Relaxed structures from a DFT study of Sc on Pt's site in Pt (Fm-3m)

They can include metastable forms and reference structures, such as a clean host or a free molecule. Learned potentials proposed many of the starting structures, and made any amorphous part.

A periodic cell (Pt107Sc, net moment 25.2 μB), relaxed in r2SCAN:
108
Lattice="0 0 11.821 11.821 0 0 0 11.821 0" pbc="T T T"
Pt 0.005 0 0
Pt 3.935 0 0
Sc 7.881 0 0
Pt 1.97 1.975 0
Pt 5.92 1.961 0
Pt 9.841 1.961 0
Pt 7.881 3.945 0
Pt 0.02 3.96 0
Pt 3.92 3.96 0
Pt 1.97 5.91 0
Pt 5.906 5.91 0
Pt 9.855 5.91 0
Pt 0.02 7.861 0
Pt 3.92 7.861 0
Pt 7.881 7.876 0
Pt 1.97 9.846 0
Pt 5.92 9.86 0
Pt 9.841 9.86 0
Pt 1.97 0 1.975
Pt 5.92 0 1.961
Pt 9.841 0 1.961
Pt 3.947 1.964 1.964
Pt 7.881 1.961 1.961
Pt 11.814 1.964 1.964
Pt 1.97 3.938 1.977
Pt 5.917 3.933 1.964
Pt 9.844 3.933 1.964
Pt 3.943 5.91 1.977
Pt 7.881 5.91 1.975
Pt 11.818 5.91 1.977
Pt 1.97 7.883 1.977
Pt 5.917 7.888 1.964
Pt 9.844 7.888 1.964
Pt 3.947 9.857 1.964
Pt 7.881 9.86 1.961
Pt 11.814 9.857 1.964
Pt 7.881 0 3.945
Pt 1.97 1.977 3.938
Pt 5.917 1.964 3.933
Pt 9.844 1.964 3.933
Pt 3.946 3.935 3.935
Pt 11.815 3.935 3.935
Pt 1.97 5.91 3.941
Pt 5.904 5.91 3.938
Pt 9.857 5.91 3.938
Pt 3.946 7.886 3.935
Pt 11.815 7.886 3.935
Pt 1.97 9.844 3.938
Pt 5.917 9.857 3.933
Pt 9.844 9.857 3.933
Pt 0.02 0 3.96
Pt 3.92 0 3.96
Pt 7.881 3.96 3.96
Pt 7.881 7.861 3.96
Pt 1.97 0 5.91
Pt 5.906 0 5.91
Pt 9.855 0 5.91
Pt 3.943 1.977 5.91
Pt 7.881 1.975 5.91
Pt 11.818 1.977 5.91
Pt 1.97 3.941 5.91
Pt 5.904 3.938 5.91
Pt 9.857 3.938 5.91
Pt 0.001 5.91 5.91
Pt 3.939 5.91 5.91
Pt 7.881 5.91 5.91
Pt 1.97 7.88 5.91
Pt 5.904 7.883 5.91
Pt 9.857 7.883 5.91
Pt 3.943 9.844 5.91
Pt 7.881 9.846 5.91
Pt 11.818 9.844 5.91
Pt 0.02 0 7.861
Pt 3.92 0 7.861
Pt 7.881 0 7.876
Pt 1.97 1.977 7.883
Pt 5.917 1.964 7.888
Pt 9.844 1.964 7.888
Pt 3.946 3.935 7.886
Pt 11.815 3.935 7.886
Pt 7.881 3.96 7.861
Pt 1.97 5.91 7.88
Pt 5.904 5.91 7.883
Pt 9.857 5.91 7.883
Pt 3.946 7.886 7.886
Pt 7.881 7.861 7.861
Pt 11.815 7.886 7.886
Pt 1.97 9.844 7.883
Pt 5.917 9.857 7.888
Pt 9.844 9.857 7.888
Pt 1.97 0 9.846
Pt 1.97 3.938 9.844
Pt 3.943 5.91 9.844
Pt 7.881 5.91 9.846
Pt 11.818 5.91 9.844
Pt 1.97 7.883 9.844
Pt 5.92 0 9.86
Pt 9.841 0 9.86
Pt 3.947 1.964 9.857
Pt 7.881 1.961 9.86
Pt 11.814 1.964 9.857
Pt 5.917 3.933 9.857
Pt 9.844 3.933 9.857
Pt 5.917 7.888 9.857
Pt 9.844 7.888 9.857
Pt 3.947 9.857 9.857
Pt 7.881 9.86 9.86
Pt 11.814 9.857 9.857
